Relaxed surfaces of BaSrVWO6 (R-3)

Miller indices refer to the conventional cell with roughly a = 5.7 Å, c = 28.1 Å. A slab's termination, or an adsorbate's site, needn't be the most stable one. Unless it was free, the lattice is the bulk crystal's, which may come from another functional.

A (0001) slab (4 Ba, 24 O, 4 Sr, 4 V and 4 W atoms, net moment 1.7 μB), relaxed in r2SCAN with the first 19 atoms held:
40
Lattice="5.7249 0 0 -2.8625 4.9579 0 0 0 33.0732" pbc="T T F"
Sr 0 0 12.309
O 1.319 2.395 12.648
O -1.448 2.618 12.648
O 0.128 4.903 12.648
W 0 3.305 13.739
O -0.128 1.708 14.83
O 1.448 3.993 14.83
O -1.319 4.215 14.83
Sr 2.862 1.653 15.169
V 0 0 15.843
O 4.336 0.727 17.23
O 1.324 0.84 17.23
O 2.928 3.392 17.23
Ba 0 3.305 17.31
W 0 0 18.404
Ba 2.862 1.653 19.498
O -0.065 1.566 19.578
O 1.539 4.118 19.578
O -1.473 4.231 19.578
Ba 0 0 8.1
O 2.939 0.057 8.055
O 1.442 2.384 8.055
O 4.206 2.517 8.055
W 2.862 1.653 8.884
Ba 0 3.305 10.199
O 1.582 0.842 10.342
O 4.205 0.949 10.342
O 2.8 3.167 10.342
V 2.862 1.653 11.627
V 0 0 20.958
Sr 0 3.305 21.482
O 4.146 0.643 22.071
O 1.347 1.046 22.071
O 3.095 3.269 22.071
W 2.862 1.653 23.179
Sr 0 0 24.017
O 2.59 0.062 24.314
O 4.376 2.212 24.314
O 1.621 2.684 24.314
V 0 3.305 24.918

A (01-12) slab (6 Ba, 36 O, 6 Sr, 6 V and 6 W atoms), relaxed in r2SCAN with the first 20 atoms held:
60
Lattice="5.7249 0 0 0 9.8982 0 0 0 29.2172" pbc="T T F"
Sr 2.862 5.791 12.573
O 0.128 6.092 12.739
O 4.186 0.812 13.425
Ba 0 3.221 13.416
O 1.473 0.774 13.532
O 2.797 3.268 13.524
V 2.862 9.122 13.753
O 4.406 7.919 14.115
O 1.448 7.845 14.325
W 2.862 1.638 14.609
W 0 6.587 14.609
O 4.277 5.33 14.892
O 1.319 5.255 15.102
V 2.862 4.052 15.464
O 2.928 0.008 15.693
O 4.252 2.502 15.686
Ba 0 0.055 15.801
O 1.539 2.464 15.792
O 5.597 7.082 16.478
Sr 2.862 7.383 16.644
O 3.053 7.39 8.226
Sr 5.639 7.528 8.471
O 1.348 2.5 8.803
Ba 2.854 4.796 8.783
O 5.682 5.039 8.825
O 4.349 2.484 8.851
V 0.007 0.908 9.157
O 1.421 9.408 9.383
O 4.298 9.469 9.535
W 5.723 3.335 9.821
W 2.857 8.225 9.916
O 1.491 6.917 10.371
O 4.286 7.009 10.56
V 0.018 5.686 10.856
O 0.026 1.686 10.973
Ba 2.862 1.715 11.048
O 1.37 4.164 11.015
O 4.382 4.172 11.069
O 2.745 8.816 11.777
Sr 5.706 9.039 12.031
Sr 0.019 4.136 17.187
O 2.98 4.359 17.44
O 1.342 9.002 18.148
Ba 2.863 1.561 18.169
O 5.699 1.59 18.245
O 4.355 9.01 18.202
V 5.707 7.488 18.362
O 1.439 6.165 18.657
O 4.234 6.257 18.846
W 2.868 4.949 19.302
W 0.002 9.839 19.396
O 1.427 3.705 19.682
O 4.303 3.766 19.834
V 5.718 2.368 20.06
O 1.376 0.791 20.366
O 4.377 0.776 20.414
O 0.043 8.135 20.392
Ba 2.871 8.377 20.434
Sr 0.086 5.646 20.746
O 2.672 5.784 20.992

A (01-15) slab (6 Ba, 36 O, 6 Sr, 6 V and 6 W atoms, net moment 0.6 μB), relaxed in r2SCAN with the first 23 atoms held:
60
Lattice="5.7249 0 0 2.8625 12.4632 0 0 0 26.6944" pbc="T T F"
O 1.389 4.3 11.286
O 4.401 4.225 11.371
O 7.14 7.218 11.612
V 5.725 5.82 11.662
O 4.182 7.071 11.778
W 2.862 8.491 11.82
O 7.268 9.91 11.862
O 4.31 9.763 12.028
V 5.725 11.161 11.978
O 4.186 0.293 12.269
O 1.473 0.218 12.353
Ba 5.725 2.53 13.164
O 2.797 2.533 13.282
Sr 2.862 5.229 13.346
O 5.853 5.446 13.613
W 2.862 0.615 13.676
O 2.734 8.248 13.739
Sr 5.725 8.465 14.005
O 5.79 11.161 14.07
Ba 2.862 11.164 14.188
O 4.252 1.012 14.998
O 1.539 0.937 15.083
O 4.277 3.931 15.323
O 4.561 10.17 7.816
O 1.386 0.476 8.136
V 2.941 9.463 8.115
O 4.195 0.532 8.269
V 5.694 1.897 8.304
O 7.117 10.321 8.294
W 5.676 11.763 8.261
O 1.344 3.527 8.633
O 4.335 3.526 8.666
Ba 2.857 5.758 9.416
O 5.67 5.892 9.551
O 3.06 8.57 9.795
W 5.718 3.968 9.855
Sr 5.713 8.683 9.95
O 5.438 11.354 10.064
O 5.737 1.988 10.303
Sr 2.846 11.914 10.446
Ba 2.848 2.098 10.453
V 2.858 2.514 15.416
O 1.334 3.809 15.509
W 5.733 5.259 15.541
O 4.355 6.624 15.516
O 7.178 6.524 15.675
V 2.862 7.929 15.684
O 4.156 9.414 15.996
O 7.245 9.359 16.079
Sr 5.632 1.95 16.827
Ba 5.72 11.607 16.921
O 2.818 11.658 17.014
O 3.074 2.382 17.27
Sr 2.951 5.025 17.256
O 5.559 5.111 17.433
O 2.918 7.852 17.721
W 2.858 9.883 17.667
Ba 5.724 7.925 17.868
O 4.318 10.056 18.681
O 7.181 10.005 18.755

A (02-27) slab (10 Ba, 60 O, 10 Sr, 10 V and 10 W atoms, net moment 0.3 μB), relaxed in r2SCAN with the first 39 atoms held:
100
Lattice="5.7249 0 0 2.8625 21.9552 0 0 0 26.9265" pbc="T T F"
V 5.725 0.047 12.114
O 1.324 1.668 12.131
O 2.928 12.684 12.069
O 4.336 1.608 12.227
O 5.597 9.757 12.235
Ba 5.725 12.706 12.185
O 4.406 20.749 12.211
Sr 5.725 6.714 12.359
O 4.277 18.054 12.419
W 5.725 19.343 12.41
O 7.172 20.632 12.4
Sr 2.862 10.016 12.461
Ba 2.862 4.024 12.635
O 2.991 6.974 12.584
O 4.252 15.122 12.592
O 7.044 17.936 12.608
O 7.264 15.062 12.689
V 2.862 16.684 12.706
O 5.66 4.046 12.751
W 5.725 2.223 13.463
O 0.065 0.4 14.176
V 5.725 9.718 14.221
O 7.049 11.339 14.238
Ba 2.862 0.423 14.291
O 1.543 8.465 14.318
O 4.336 11.28 14.334
O 5.597 19.428 14.342
O 1.415 5.77 14.526
W 2.862 7.059 14.517
O 4.31 8.348 14.507
Sr 5.725 16.386 14.466
Sr 2.862 19.687 14.568
O 1.389 2.838 14.699
O 4.182 5.653 14.715
Ba 2.862 13.695 14.742
O 2.991 16.645 14.691
O 4.401 2.779 14.796
V 5.725 4.4 14.813
O 5.66 13.718 14.857
V 2.829 2.728 7.911
O 4.201 4.103 7.938
O 2.808 1.043 7.988
O 1.436 4.075 8.003
Ba 5.702 6.482 8.449
O 2.806 6.668 8.496
O 5.914 9.139 8.456
Sr 2.766 9.23 8.716
W 2.844 4.823 9.169
O 2.871 2.94 9.874
Ba 5.71 2.863 10.042
O 4.268 10.853 10.034
V 2.863 12.302 10.122
O 4.208 13.931 10.107
O 1.431 10.893 10.191
O 7.212 13.894 10.169
O 8.411 21.821 10.245
W 5.714 9.605 10.289
Sr 2.94 0.243 10.361
O 4.357 8.192 10.42
O 4.221 5.348 10.468
O 1.505 5.363 10.525
O 5.893 19.179 10.501
V 2.873 6.905 10.646
O 1.422 8.253 10.633
Ba 5.725 16.271 10.564
O 2.803 16.399 10.62
Sr 2.787 19.294 10.632
W 2.866 14.556 11.268
W 5.723 11.847 15.656
O 5.789 9.994 16.302
O 7.172 18.136 16.295
V 5.715 19.499 16.287
O 2.7 7.264 16.401
Sr 5.832 7.253 16.442
Ba 2.87 10.138 16.39
O 7.071 21.027 16.404
Sr 2.955 4.026 16.452
O 4.23 18.192 16.509
O 4.379 21.033 16.479
W 2.872 16.795 16.64
O 7.154 15.5 16.723
O 5.648 4.616 16.765
O 4.38 12.463 16.817
O 7.102 12.503 16.754
V 5.723 14.097 16.805
Ba 5.749 1.344 16.874
O 4.317 15.537 16.886
O 2.844 1.493 17.044
W 5.745 21.603 17.843
Sr 5.819 17.165 18.21
O 5.781 19.718 18.418
O 2.671 17.232 18.475
Ba 2.888 19.883 18.494
W 5.922 4.5 18.625
O 4.44 3.318 18.666
O 4.306 0.275 18.898
O 6.001 6.245 18.905
O 1.569 0.274 19.001
V 2.999 1.961 18.983
O 1.655 3.48 19.027
